Relaxed crystal structures

C5H3O2N2Cl (P1), relaxed in r2SCAN+D4:
{"group": "P1", "cell": {"a": 3.723, "b": 5.817, "c": 7.01, "alpha": 84.75, "beta": 89.69, "gamma": 76.79}, "sites": [["C", "1a", 0, 0, 0], ["C", "1a", 0.0102, 0.1278, 0.1557], ["C", "1a", 0.1941, 0.7635, 0.0159], ["C", "1a", 0.2182, 0.0125, 0.3148], ["C", "1a", 0.4033, 0.7762, 0.3178], ["H", "1a", 0.5631, 0.6855, 0.4421], ["H", "1a", 0.8449, 0.0789, 0.8712], ["H", "1a", 0.8596, 0.3109, 0.155], ["O", "1a", 0.0378, 0.3349, 0.4885], ["O", "1a", 0.4799, 0.0454, 0.6038], ["N", "1a", 0.2467, 0.1401, 0.4807], ["N", "1a", 0.3892, 0.6526, 0.1686], ["Cl", "1a", 0.1802, 0.5951, 0.8272]]}

(C4H4N2)(C2Cl2) (P-1), relaxed in r2SCAN+D4:
{"group": "P-1", "cell": {"a": 3.738, "b": 9.245, "c": 5.69, "alpha": 71.15, "beta": 85.73, "gamma": 89.57}, "sites": [["N", "2i", 0.0534, 0.1022, 0.1292], ["C", "2i", 0.923, 0.1473, 0.9058], ["C", "2i", 0.1301, 0.9545, 0.223], ["H", "2i", 0.8591, 0.2672, 0.8274], ["H", "2i", 0.2343, 0.9161, 0.4056], ["Cl", "2i", 0.3244, 0.3435, 0.3018], ["C", "2i", 0.4544, 0.4594, 0.4428]]}

(C4H4N2)(C2Cl2) (Pmmm), relaxed in r2SCAN+D4:
{"group": "Pmmm", "cell": {"a": 13.239, "b": 6.754, "c": 3.779}, "sites": [["N", "2i", 0.1055, 0, 0], ["C", "4y", 0.0525, 0.1673, 0], ["H", "4y", 0.0953, 0.3045, 0], ["Cl", "2i", 0.3317, 0, 0], ["C", "2i", 0.4546, 0, 0]]}

(C4H8O2)(C2Cl2) (C2/m), relaxed in r2SCAN+D4:
{"group": "C2/m", "cell": {"a": 11.91, "b": 8.628, "c": 3.991, "beta": 86.23}, "sites": [["C", "8j", 0.0636, 0.1358, -0.0202], ["H", "8j", 0.0981, 0.2349, 0.1079], ["H", "8j", 0.0918, 0.1397, 0.7128], ["O", "4i", 0.1073, 0, 0.1282], ["Cl", "4i", 0.3217, 0, 0.3605], ["C", "4i", 0.4517, 0, 0.4634]]}

C7H4NCl (P1), relaxed in r2SCAN+D4:
{"group": "P1", "cell": {"a": 3.768, "b": 6.987, "c": 5.82, "alpha": 86.65, "beta": 88.25, "gamma": 96.37}, "sites": [["N", "1a", 0, 0, 0], ["C", "1a", -0.0094, 0.1871, 0.9418], ["C", "1a", 0.1325, 0.9546, 0.2037], ["C", "1a", 0.1151, 0.3339, 0.0784], ["C", "1a", 0.2607, 0.0896, 0.3547], ["C", "1a", 0.2571, 0.2857, 0.2908], ["C", "1a", 0.3965, 0.4302, 0.4345], ["C", "1a", 0.5221, 0.552, 0.5573], ["Cl", "1a", 0.6901, 0.7155, 0.7236], ["H", "1a", 0.8781, 0.2218, 0.777], ["H", "1a", 0.1376, 0.8019, 0.2487], ["H", "1a", 0.103, 0.483, 0.0219], ["H", "1a", 0.3639, 0.0442, 0.5179]]}

C6H3N2Cl (P1), relaxed in r2SCAN+D4:
{"group": "P1", "cell": {"a": 3.76, "b": 7.674, "c": 5.177, "alpha": 88.89, "beta": 92.85, "gamma": 93.99}, "sites": [["N", "1a", 0, 0, 0], ["C", "1a", 0.9379, 0.1591, 0.9065], ["C", "1a", 0.1934, 0.9938, 0.2221], ["C", "1a", 0.066, 0.3092, 0.0341], ["N", "1a", 0.3285, 0.1278, 0.3621], ["C", "1a", 0.2627, 0.2877, 0.267], ["C", "1a", 0.4031, 0.4337, 0.4127], ["C", "1a", 0.5257, 0.557, 0.5379], ["Cl", "1a", 0.6918, 0.7202, 0.7109], ["H", "1a", 0.777, 0.1648, 0.7268], ["H", "1a", 0.2467, 0.8647, 0.2973], ["H", "1a", 0.0147, 0.4378, -0.0411]]}

C5H2N3Cl (Pmm2), relaxed in r2SCAN+D4:
{"group": "Pmm2", "cell": {"a": 3.715, "b": 7.979, "c": 9.838}, "sites": [["N", "1a", 0, 0, 0], ["C", "2g", 0, 0.14, 0.0741], ["N", "2g", 0, 0.1494, 0.2085], ["C", "1a", 0, 0, 0.2719], ["H", "2g", 0, 0.2579, 0.0189], ["C", "1a", 0, 0, 0.4157], ["C", "1a", 0, 0, 0.5384], ["Cl", "1a", 0, 0, 0.7028]]}

C7H4NCl (Pmm2), relaxed in r2SCAN+D4:
{"group": "Pmm2", "cell": {"a": 3.739, "b": 6.653, "c": 9.914}, "sites": [["N", "1a", 0, 0, 0], ["C", "2g", 0, 0.1709, 0.0703], ["C", "2g", 0, 0.1797, 0.2097], ["C", "1a", 0, 0, 0.2835], ["H", "2g", 0, 0.3084, 0.0112], ["H", "2g", 0, 0.3223, 0.262], ["C", "1a", 0, 0, 0.4259], ["C", "1a", 0, 0, 0.5478], ["Cl", "1a", 0, 0, 0.7115]]}

C5H2N3Cl (P1), relaxed in r2SCAN+D4:
{"group": "P1", "cell": {"a": 3.708, "b": 7.446, "c": 5.18, "alpha": 84.44, "beta": 92.61, "gamma": 97.13}, "sites": [["N", "1a", 0, 0, 0], ["C", "1a", 0.9512, 0.1708, 0.9165], ["C", "1a", 0.1957, 0.9829, 0.221], ["N", "1a", 0.0728, 0.3174, 0.0361], ["N", "1a", 0.3344, 0.1176, 0.3592], ["C", "1a", 0.2617, 0.2835, 0.2591], ["C", "1a", 0.397, 0.4312, 0.403], ["C", "1a", 0.5206, 0.547, 0.5416], ["Cl", "1a", 0.6848, 0.7063, 0.7196], ["H", "1a", 0.7936, 0.1906, 0.7362], ["H", "1a", 0.2468, 0.8465, 0.294]]}

C5H2N3Cl (P1), relaxed in PBE+D3:
{"group": "P1", "cell": {"a": 3.797, "b": 7.585, "c": 5.148, "alpha": 84.97, "beta": 94.14, "gamma": 97.18}, "sites": [["N", "1a", 0, 0, 0], ["C", "1a", 0.9471, 0.1673, 0.9126], ["C", "1a", 0.2028, 0.9872, 0.2231], ["N", "1a", 0.0718, 0.3143, 0.0305], ["N", "1a", 0.345, 0.1229, 0.3596], ["C", "1a", 0.2686, 0.2852, 0.2559], ["C", "1a", 0.4071, 0.433, 0.3985], ["C", "1a", 0.5342, 0.5489, 0.5387], ["Cl", "1a", 0.701, 0.7079, 0.7189], ["H", "1a", 0.7829, 0.1831, 0.7305], ["H", "1a", 0.2567, 0.8538, 0.2998]]}

C5H2N3Cl (P1), relaxed in r2SCAN+D4:
{"group": "P1", "cell": {"a": 3.831, "b": 6.035, "c": 6.811, "alpha": 75.37, "beta": 92.7, "gamma": 110.9}, "sites": [["C", "1a", 0, 0, 0], ["N", "1a", -0.0181, 0.2214, 0.9629], ["N", "1a", 0.1244, 0.881, 0.1627], ["C", "1a", 0.1147, 0.3415, 0.1045], ["C", "1a", 0.2485, -0.0012, 0.3069], ["H", "1a", 0.1073, 0.5242, 0.0795], ["H", "1a", 0.3447, 0.9015, 0.4421], ["C", "1a", 0.2549, 0.2371, 0.2836], ["C", "1a", 0.399, 0.3753, 0.4285], ["N", "1a", 0.5204, 0.4987, 0.5385], ["Cl", "1a", 0.8339, 0.841, 0.8169]]}

C5H2N3Cl (Cm), relaxed in r2SCAN+D4:
{"group": "Cm", "cell": {"a": 8.568, "b": 8.623, "c": 3.846, "beta": 95.36}, "sites": [["N", "2a", 0, 0, 0], ["C", "4b", 0.0711, 0.13, 0.914], ["N", "4b", 0.2043, 0.1383, 0.7644], ["C", "2a", 0.2678, 0, 0.6994], ["H", "4b", 0.0146, 0.2384, 0.9708], ["C", "2a", 0.4138, 0, 0.553], ["C", "2a", 0.5416, 0, 0.4429], ["Cl", "2a", 0.7112, 0, 0.2928]]}
